Relaxed point defects in Sc2O3 (R-3c)

Each is one defect in a periodic cell, named by the atoms that it adds and removes. Nearby atoms may have rearranged, and its site needn't be the most stable one. Unless it was free, the lattice is the bulk crystal's, which may come from another functional.

One interstitial Li atom (LiO48Sc32), relaxed in r2SCAN with the lattice free:
81
Lattice="5.3214 9.217 0 5.3214 -9.217 0 -0.0001 6.1447 -9.5823" pbc="T T T"
Sc 7.972 4.625 -9.562
Sc 5.317 0.014 -9.267
Sc 2.65 4.63 -9.267
Sc 5.306 9.229 -9.267
O 6.38 -1.526 -8.398
O 3.45 -0.161 -8.386
O 6.118 1.711 -8.391
O 3.735 3.101 -8.385
O 8.985 3.182 -8.382
O 0.78 4.476 -8.391
O 6.217 4.468 -8.382
O 8.714 6.222 -8.382
O 3.452 6.321 -8.398
O 6.375 7.687 -8.391
O 3.441 9.078 -8.398
O 6.089 10.934 -8.385
Sc 5.298 -3.047 -7.536
Sc 2.651 1.552 -7.507
Sc 7.987 1.558 -7.536
Sc 5.309 6.144 -7.536
Li 7.971 4.624 -7.203
Sc 5.324 3.078 -6.871
Sc 2.651 7.697 -6.901
Sc 7.957 7.691 -6.871
Sc 5.313 12.322 -6.871
O 4.504 -1.679 -6.016
O 7.173 0.193 -6.022
O 4.242 1.558 -6.009
O 1.85 2.928 -6.009
O 7.23 3.026 -6.025
O 4.522 4.773 -6.016
O 9.727 4.781 -6.025
O 1.567 6.148 -6.022
O 6.959 6.067 -6.025
O 4.533 7.532 -6.021
O 7.181 9.388 -6.009
O 4.247 10.779 -6.016
Sc 5.306 0.018 -5.14
Sc 2.651 4.619 -5.14
Sc 5.316 9.237 -5.14
Sc 7.972 4.625 -4.844
Sc 5.311 -3.057 -4.51
Sc 2.65 1.552 -4.488
Sc 7.971 1.553 -4.51
Sc 5.312 6.161 -4.51
O 6.101 -1.357 -3.657
O 9.049 0.019 -3.658
O 3.445 5.994 -3.657
O 6.361 -4.612 -3.637
O 3.716 0.015 -3.61
O 0.786 1.398 -3.61
O 6.1 1.421 -3.637
O 3.449 3.243 -3.61
O 6.134 7.847 -3.637
O 3.49 -3.215 -3.519
O 8.745 3.208 -3.519
O 6.359 4.663 -3.519
Sc 7.972 -1.52 -2.848
Sc 5.316 -6.135 -2.704
Sc 2.654 -1.513 -2.703
Sc 5.303 3.088 -2.703
Sc 5.307 0.023 -2.121
Sc 2.647 4.617 -2.121
Sc 5.32 9.234 -2.121
Sc 7.972 4.624 -1.978
O 7.133 -2.897 -1.306
O 7.199 -0.105 -1.306
O 4.263 7.658 -1.306
O 4.523 -4.756 -1.167
O 4.262 -1.5 -1.187
O 1.852 -0.139 -1.214
O 4.515 1.706 -1.214
O 9.844 1.683 -1.188
O 1.585 3.09 -1.214
O 6.895 3.085 -1.167
O 4.489 4.474 -1.187
O 7.178 6.327 -1.167
Sc 5.312 -3.056 -0.314
Sc 2.65 1.552 -0.336
Sc 7.972 1.552 -0.314
Sc 5.311 6.161 -0.315
